Relaxed surfaces of CaCu2O4 (I41/a)

Miller indices refer to the conventional cell with roughly a = 5.7 Å, c = 9.3 Å. A slab's termination, or an adsorbate's site, needn't be the most stable one. Unless it was free, the lattice is the bulk crystal's, which may come from another functional.

A (001) slab (4 Ca, 8 Cu and 16 O atoms), relaxed in r2SCAN:
28
Lattice="5.7049 0 0 0 5.7049 0 0 0 24.4125" pbc="T T F"
Cu 2.852 1.326 8.113
O 4.404 0.444 8.233
O 1.299 2.207 8.234
Ca 5.704 4.178 8.703
O 3.842 2.752 8.905
O 1.861 5.604 8.905
Cu 1.274 1.35 9.864
Cu 4.429 1.302 9.863
O 0.815 2.959 10.586
O 4.889 5.397 10.585
Ca 2.852 4.178 10.979
O 1.561 0.49 11.462
O 4.143 2.162 11.462
Cu -0.001 2.752 12.206
Cu -0.001 5.604 12.206
O 1.561 3.342 12.95
O 4.143 5.014 12.95
Ca 2.852 1.326 13.433
O 0.815 0.107 13.827
O 4.889 2.545 13.827
Cu 1.274 4.202 14.549
Cu 4.429 4.154 14.549
O 1.861 2.751 15.507
O 3.842 5.605 15.507
Ca 5.704 1.326 15.71
O 4.404 3.297 16.179
O 1.299 5.059 16.179
Cu 2.852 4.178 16.3

A (001) slab with OH added as an adsorbate (4 Ca, 8 Cu, 1 H and 17 O atoms, net moment 1 μB), relaxed in r2SCAN with the first 18 atoms held:
30
Lattice="5.7049 0 0 0 5.7049 0 0 0 24.4125" pbc="T T F"
Cu 2.852 1.326 6.863
O 4.404 0.444 6.983
O 1.299 2.207 6.984
Ca 5.704 4.178 7.453
O 3.842 2.752 7.655
O 1.861 5.604 7.655
Cu 1.274 1.35 8.614
Cu 4.429 1.302 8.613
O 0.815 2.959 9.336
O 4.889 5.397 9.335
Ca 2.852 4.178 9.729
O 1.561 0.49 10.212
O 4.143 2.162 10.212
Cu -0.001 2.752 10.956
Cu -0.001 5.604 10.956
O 1.561 3.342 11.7
O 4.143 5.014 11.7
Ca 2.852 1.326 12.183
O 0.824 0.078 12.576
O 4.887 2.569 12.587
Cu 1.282 4.162 13.288
Cu 4.388 4.174 13.307
O 1.906 2.686 14.135
O 3.814 5.627 14.224
Ca 0.026 1.292 14.464
O 4.336 3.168 15.033
O 1.081 4.955 14.994
Cu 2.77 4.197 15.176
H 0.321 4.097 15.599
O 5.361 3.296 16.024

A (001) slab with OH added as an adsorbate (4 Ca, 8 Cu, 1 H and 17 O atoms, net moment 1 μB), relaxed in r2SCAN with the first 18 atoms held:
30
Lattice="5.7049 0 0 0 5.7049 0 0 0 24.4125" pbc="T T F"
Cu 2.852 1.326 6.863
O 4.404 0.444 6.983
O 1.299 2.207 6.984
Ca 5.704 4.178 7.453
O 3.842 2.752 7.655
O 1.861 5.604 7.655
Cu 1.274 1.35 8.614
Cu 4.429 1.302 8.613
O 0.815 2.959 9.336
O 4.889 5.397 9.335
Ca 2.852 4.178 9.729
O 1.561 0.49 10.212
O 4.143 2.162 10.212
Cu -0.001 2.752 10.956
Cu -0.001 5.604 10.956
O 1.561 3.342 11.7
O 4.143 5.014 11.7
Ca 2.852 1.326 12.183
O 0.825 0.1 12.588
O 4.89 2.53 12.584
Cu 4.365 4.112 13.3
Cu 1.284 4.192 13.302
O 3.889 5.702 13.983
O 1.899 2.726 14.188
Ca 0.032 1.308 14.503
O 4.353 3.228 14.927
O 1.183 4.919 14.983
Cu 2.729 3.964 15.27
O 3.542 5.224 16.293
H 4.426 4.822 16.352

A (001) slab (4 Ca, 8 Cu and 16 O atoms), relaxed in HSE06+D4 with the first 18 atoms held:
28
Lattice="5.7049 0 0 0 5.7049 0 0 0 24.4125" pbc="T T F"
Cu 2.852 1.326 6.863
O 4.404 0.444 6.983
O 1.299 2.207 6.984
Ca 5.704 4.178 7.453
O 3.842 2.752 7.655
O 1.861 5.604 7.655
Cu 1.274 1.35 8.614
Cu 4.429 1.302 8.613
O 0.815 2.959 9.336
O 4.889 5.397 9.335
Ca 2.852 4.178 9.729
O 1.561 0.49 10.212
O 4.143 2.162 10.212
Cu -0.001 2.752 10.956
Cu -0.001 5.604 10.956
O 1.561 3.342 11.7
O 4.143 5.014 11.7
Ca 2.852 1.326 12.183
O 0.812 0.1 12.56
O 4.892 2.552 12.56
Cu 4.42 4.149 13.282
Cu 1.284 4.207 13.281
O 1.862 2.773 14.237
O 3.841 5.583 14.237
Ca 5.704 1.326 14.421
O 4.397 3.3 14.897
O 1.306 5.056 14.897
Cu 2.852 4.178 15.035

A (001) slab with OH added as an adsorbate (4 Ca, 8 Cu, 1 H and 17 O atoms, net moment 1 μB), relaxed in HSE06+D4 with the first 18 atoms held:
30
Lattice="5.7049 0 0 0 5.7049 0 0 0 24.4125" pbc="T T F"
Cu 2.852 1.326 6.863
O 4.404 0.444 6.983
O 1.299 2.207 6.984
Ca 5.704 4.178 7.453
O 3.842 2.752 7.655
O 1.861 5.604 7.655
Cu 1.274 1.35 8.614
Cu 4.429 1.302 8.613
O 0.815 2.959 9.336
O 4.889 5.397 9.335
Ca 2.852 4.178 9.729
O 1.561 0.49 10.212
O 4.143 2.162 10.212
Cu -0.001 2.752 10.956
Cu -0.001 5.604 10.956
O 1.561 3.342 11.7
O 4.143 5.014 11.7
Ca 2.852 1.326 12.183
O 0.819 0.079 12.556
O 4.889 2.584 12.57
Cu 1.296 4.175 13.27
Cu 4.383 4.18 13.289
O 1.905 2.713 14.117
O 3.821 5.623 14.182
Ca 0.045 1.286 14.458
O 1.104 4.972 14.949
O 4.353 3.177 15.004
Cu 2.768 4.191 15.175
H 0.277 4.075 15.606
O 5.33 3.345 16.022
